Relaxed structures: Fm-3m Ag(100) on Cmmm Ta5B6(010)

5 cells of Ag(100) on 4 of Ta5B6(010), with [031] along [100]; the film is strained by +1.7% and −2.7% in the plane and +0.9% along its normal. The learned potential PET-MAD placed the film on the substrate, for up to three pairs of terminations. DFT then relaxed up to 6 Å on each side of the interface, with the rest of the substrate held and the rest of the film rigid, and the same atoms of each slab alone.

The interface (Ag30B48Ta40), relaxed in r2SCAN+rVV10:
118
Lattice="6.28 0 0 0 6.5629 0 0 0 48" pbc="T T F"
B 0.003 1.637 7.303
B 3.143 1.637 7.303
B 0.003 4.918 7.303
B 3.143 4.918 7.303
Ta 1.573 3.278 7.681
Ta 4.713 3.278 7.681
Ta 1.573 6.559 7.681
Ta 4.713 6.559 7.681
Ta 0.001 1.637 9.583
Ta 3.141 1.637 9.583
Ta 0.001 4.919 9.583
Ta 3.141 4.919 9.583
B 1.57 3.278 10.262
B 4.71 3.278 10.262
B 1.57 6.56 10.262
B 4.71 6.56 10.262
B 0 3.279 11.342
B 3.14 3.279 11.342
B 0 6.56 11.342
B 3.14 6.56 11.342
Ta 1.57 1.639 12.061
Ta 4.71 1.639 12.061
Ta 1.57 4.92 12.061
Ta 4.71 4.92 12.061
Ta 0 0 13.864
Ta 3.14 0 13.864
Ta 0 3.281 13.864
Ta 3.14 3.281 13.864
B 1.57 1.641 14.582
B 4.71 1.641 14.582
B 1.57 4.922 14.582
B 4.71 4.922 14.582
B 0 1.641 15.555
B 3.14 1.641 15.555
B 0 4.922 15.555
B 3.14 4.922 15.555
Ta 1.57 0 16.451
Ta 4.71 0 16.451
Ta 1.57 3.281 16.451
Ta 4.71 3.281 16.451
B 0 1.641 17.346
B 3.14 1.641 17.346
B 0 4.922 17.346
B 3.14 4.922 17.346
B 1.57 1.641 18.319
B 4.71 1.641 18.319
B 1.57 4.922 18.319
B 4.71 4.922 18.319
Ta 0 0 19.037
Ta 3.14 0 19.037
Ta 0 3.281 19.037
Ta 3.14 3.281 19.037
Ta 1.57 1.641 20.842
Ta 4.71 1.641 20.842
Ta 1.57 4.922 20.842
Ta 4.71 4.922 20.842
B 0 0 21.571
B 3.14 0 21.571
B 0 3.281 21.571
B 3.14 3.281 21.571
B 1.57 0 22.63
B 4.71 0 22.63
B 1.57 3.281 22.63
B 4.71 3.281 22.63
Ta 0 1.641 23.36
Ta 3.14 1.641 23.36
Ta 0 4.922 23.36
Ta 3.14 4.922 23.36
Ta 1.569 3.292 25.157
Ta 4.708 3.291 25.175
Ta 1.572 6.552 25.157
Ta 4.712 6.553 25.175
B 3.142 1.644 25.86
B 6.278 1.637 25.86
B 3.144 4.926 25.913
B 6.276 4.918 25.912
B 1.57 1.641 26.81
B 4.71 1.641 26.87
B 1.57 4.922 26.878
B 4.71 4.922 26.95
Ta 0.035 0.005 27.765
Ta 3.139 0.045 27.767
Ta 0.002 3.236 27.765
Ta 3.106 3.276 27.767
B 1.57 1.641 28.477
B 4.711 1.64 28.574
B 1.569 4.922 28.574
B 4.711 4.922 28.702
Ag 5.183 0.348 30.438
Ag 4.238 2.914 30.443
Ag 0.253 4.493 30.389
Ag 2.891 5.332 30.386
Ag 1.573 1.629 30.602
Ag 2.192 3.604 32.528
Ag 4.712 4.912 32.548
Ag 0.953 6.22 32.528
Ag 3.458 0.962 32.566
Ag 5.968 2.297 32.565
Ag 5.348 0.314 34.604
Ag 1.573 1.63 34.6
Ag 4.079 2.947 34.604
Ag 0.317 4.258 34.605
Ag 2.828 5.565 34.605
Ag 3.457 0.974 36.654
Ag 5.969 2.286 36.654
Ag 2.201 3.599 36.654
Ag 4.713 4.911 36.654
Ag 0.945 6.224 36.654
Ag 5.335 0.313 38.72
Ag 1.567 1.626 38.72
Ag 4.079 2.939 38.72
Ag 0.311 4.251 38.72
Ag 2.823 5.564 38.72
Ag 3.45 0.971 40.745
Ag 5.962 2.284 40.745
Ag 2.194 3.596 40.745
Ag 4.706 4.909 40.745
Ag 0.938 6.221 40.745

The strained slab of Fm-3m Ag(100) alone (Ag30), relaxed in r2SCAN+rVV10:
30
Lattice="6.28 0 0 0 6.5629 0 0 0 24" pbc="T T F"
Ag 5.34 0.314 6.879
Ag 1.572 1.627 6.879
Ag 4.084 2.94 6.879
Ag 0.316 4.252 6.879
Ag 2.828 5.565 6.879
Ag 3.458 0.97 8.905
Ag 5.97 2.283 8.905
Ag 2.202 3.595 8.905
Ag 4.714 4.908 8.905
Ag 0.946 6.22 8.905
Ag 5.344 0.313 10.97
Ag 1.576 1.626 10.97
Ag 4.088 2.939 10.97
Ag 0.32 4.251 10.97
Ag 2.832 5.564 10.97
Ag 3.462 0.97 13.03
Ag 5.974 2.283 13.03
Ag 2.206 3.595 13.03
Ag 4.718 4.908 13.03
Ag 0.95 6.221 13.03
Ag 5.34 0.31 15.096
Ag 1.571 1.623 15.096
Ag 4.083 2.935 15.096
Ag 0.315 4.248 15.096
Ag 2.828 5.56 15.096
Ag 3.454 0.968 17.121
Ag 5.966 2.28 17.121
Ag 2.198 3.593 17.121
Ag 4.71 4.905 17.121
Ag 0.942 6.218 17.121

The interface (Ag30B48Ta40), relaxed in r2SCAN+rVV10:
118
Lattice="6.28 0 0 0 6.5629 0 0 0 48" pbc="T T F"
B 0.005 3.28 7.34
B 3.145 3.28 7.34
B 0.005 6.561 7.34
B 3.145 6.561 7.34
Ta 1.575 1.639 7.719
Ta 4.715 1.639 7.719
Ta 1.575 4.921 7.719
Ta 4.715 4.921 7.719
Ta 0.002 3.281 9.617
Ta 3.142 3.281 9.617
Ta 0.002 6.562 9.617
Ta 3.142 6.562 9.617
B 1.571 1.64 10.275
B 4.711 1.64 10.275
B 1.571 4.921 10.275
B 4.711 4.921 10.275
B 0 1.64 11.286
B 3.14 1.64 11.286
B 0 4.921 11.286
B 3.14 4.921 11.286
Ta 1.57 0 12.164
Ta 4.71 0 12.164
Ta 1.57 3.281 12.164
Ta 4.71 3.281 12.164
B 0 1.641 13.06
B 3.14 1.641 13.06
B 0 4.922 13.06
B 3.14 4.922 13.06
B 1.57 1.641 14.033
B 4.71 1.641 14.033
B 1.57 4.922 14.033
B 4.71 4.922 14.033
Ta 0 0 14.751
Ta 3.14 0 14.751
Ta 0 3.281 14.751
Ta 3.14 3.281 14.751
Ta 1.57 1.641 16.556
Ta 4.71 1.641 16.556
Ta 1.57 4.922 16.556
Ta 4.71 4.922 16.556
B 0 0 17.285
B 3.14 0 17.285
B 0 3.281 17.285
B 3.14 3.281 17.285
B 1.57 0 18.344
B 4.71 0 18.344
B 1.57 3.281 18.344
B 4.71 3.281 18.344
Ta 0 1.641 19.074
Ta 3.14 1.641 19.074
Ta 0 4.922 19.074
Ta 3.14 4.922 19.074
Ta 1.57 0 20.878
Ta 4.71 0 20.878
Ta 1.57 3.281 20.878
Ta 4.71 3.281 20.878
B 0 1.641 21.597
B 3.14 1.641 21.597
B 0 4.922 21.597
B 3.14 4.922 21.597
B 1.57 1.641 22.57
B 4.71 1.641 22.57
B 1.57 4.922 22.57
B 4.71 4.922 22.57
Ta 3.136 0.001 23.454
Ta 0.004 3.28 23.458
Ta 3.137 3.282 23.458
Ta 0.005 6.562 23.454
B 1.571 1.646 24.366
B 4.712 1.649 24.351
B 1.57 4.916 24.366
B 4.71 4.913 24.351
B 0.006 1.643 25.374
B 3.139 1.646 25.373
B 0.004 4.916 25.374
B 3.137 4.919 25.373
Ta 4.711 -0.001 25.993
Ta 4.712 3.281 26.046
Ta 1.572 6.562 26.044
Ta 1.572 3.281 26.077
Ta 3.138 1.601 27.908
Ta 6.245 1.643 27.912
Ta 3.18 4.917 27.905
Ta 0.007 4.961 27.911
B 4.712 6.562 28.256
B 4.713 3.28 28.412
B 1.575 6.561 28.414
B 1.573 3.281 28.504
Ag 1.152 1.268 30.444
Ag 3.443 2.849 30.417
Ag 6.024 3.682 30.408
Ag 4.732 6.546 30.444
Ag 2.029 5.265 30.451
Ag 2.88 0.653 32.522
Ag 5.372 1.924 32.488
Ag 1.593 3.265 32.531
Ag 4.097 4.609 32.49
Ag 0.305 5.88 32.525
Ag 0.971 1.292 34.566
Ag 3.486 2.618 34.563
Ag 5.983 3.913 34.564
Ag 2.218 5.238 34.565
Ag 4.734 6.548 34.586
Ag 2.85 0.64 36.616
Ag 5.362 1.953 36.616
Ag 1.594 3.265 36.616
Ag 4.106 4.578 36.616
Ag 0.338 5.89 36.616
Ag 0.96 1.292 38.682
Ag 3.472 2.605 38.682
Ag 5.984 3.918 38.682
Ag 2.216 5.23 38.682
Ag 4.728 6.543 38.682
Ag 2.843 0.637 40.707
Ag 5.355 1.95 40.707
Ag 1.587 3.263 40.707
Ag 4.099 4.575 40.707
Ag 0.331 5.888 40.707

The interface (Ag30B48Ta40), relaxed in r2SCAN+rVV10:
118
Lattice="6.28 0 0 0 6.5629 0 0 0 48" pbc="T T F"
B 1.571 1.64 7.175
B 4.712 1.64 7.175
B 1.571 4.921 7.175
B 4.712 4.921 7.175
Ta 3.139 3.278 7.916
Ta 6.279 3.278 7.916
Ta 3.139 6.559 7.916
Ta 6.279 6.559 7.916
B 1.568 1.637 8.89
B 4.708 1.637 8.89
B 1.568 4.919 8.89
B 4.708 4.919 8.89
B 3.137 1.639 9.846
B 6.277 1.639 9.846
B 3.137 4.921 9.846
B 6.277 4.921 9.846
Ta 1.569 3.28 10.569
Ta 4.709 3.28 10.569
Ta 1.569 6.561 10.569
Ta 4.709 6.561 10.569
Ta 0 1.641 12.381
Ta 3.14 1.641 12.381
Ta 0 4.922 12.381
Ta 3.14 4.922 12.381
B 1.57 0 13.11
B 4.71 0 13.11
B 1.57 3.281 13.11
B 4.71 3.281 13.11
B 0 0 14.169
B 3.14 0 14.169
B 0 3.281 14.169
B 3.14 3.281 14.169
Ta 1.57 1.641 14.899
Ta 4.71 1.641 14.899
Ta 1.57 4.922 14.899
Ta 4.71 4.922 14.899
Ta 0 0 16.704
Ta 3.14 0 16.704
Ta 0 3.281 16.704
Ta 3.14 3.281 16.704
B 1.57 1.641 17.422
B 4.71 1.641 17.422
B 1.57 4.922 17.422
B 4.71 4.922 17.422
B 0 1.641 18.395
B 3.14 1.641 18.395
B 0 4.922 18.395
B 3.14 4.922 18.395
Ta 1.57 0 19.29
Ta 4.71 0 19.29
Ta 1.57 3.281 19.29
Ta 4.71 3.281 19.29
B 0 1.641 20.186
B 3.14 1.641 20.186
B 0 4.922 20.186
B 3.14 4.922 20.186
B 1.57 1.641 21.159
B 4.71 1.641 21.159
B 1.57 4.922 21.159
B 4.71 4.922 21.159
Ta 0 0 21.877
Ta 3.14 0 21.877
Ta 0 3.281 21.877
Ta 3.14 3.281 21.877
Ta 1.566 1.643 23.682
Ta 4.713 1.64 23.682
Ta 1.567 4.924 23.687
Ta 4.713 4.922 23.687
B 0 3.286 24.422
B 3.141 3.29 24.402
B 3.138 6.557 24.402
B 6.279 6.56 24.422
B 1.565 3.289 25.515
B 4.714 3.285 25.514
B 1.564 6.562 25.515
B 4.713 6.559 25.514
Ta 3.139 1.642 26.146
Ta 6.279 1.643 26.196
Ta 3.139 4.924 26.197
Ta 6.279 4.924 26.228
Ta 1.603 0.001 28.059
Ta 4.712 0.041 28.051
Ta 1.565 3.245 28.056
Ta 4.673 3.286 28.054
B 3.139 1.643 28.411
B 6.276 1.644 28.568
B 3.139 4.926 28.567
B 6.278 4.924 28.66
Ag 0.423 0.381 30.596
Ag 3.123 1.672 30.596
Ag 5.829 2.95 30.6
Ag 1.833 4.525 30.56
Ag 4.411 5.368 30.571
Ag 3.762 3.606 32.644
Ag 2.483 6.291 32.639
Ag 4.976 1 32.674
Ag 1.271 2.335 32.677
Ag 6.264 4.949 32.684
Ag 0.606 0.36 34.719
Ag 3.123 1.668 34.737
Ag 5.64 2.977 34.719
Ag 1.875 4.303 34.716
Ag 4.37 5.598 34.715
Ag 5.007 1.013 36.768
Ag 1.239 2.325 36.768
Ag 3.751 3.638 36.768
Ag 6.263 4.95 36.768
Ag 2.495 6.263 36.768
Ag 0.605 0.352 38.834
Ag 3.116 1.665 38.834
Ag 5.628 2.977 38.834
Ag 1.861 4.29 38.834
Ag 4.372 5.603 38.834
Ag 4.999 1.01 40.859
Ag 1.231 2.322 40.859
Ag 3.743 3.635 40.859
Ag 6.255 4.948 40.859
Ag 2.487 6.26 40.859
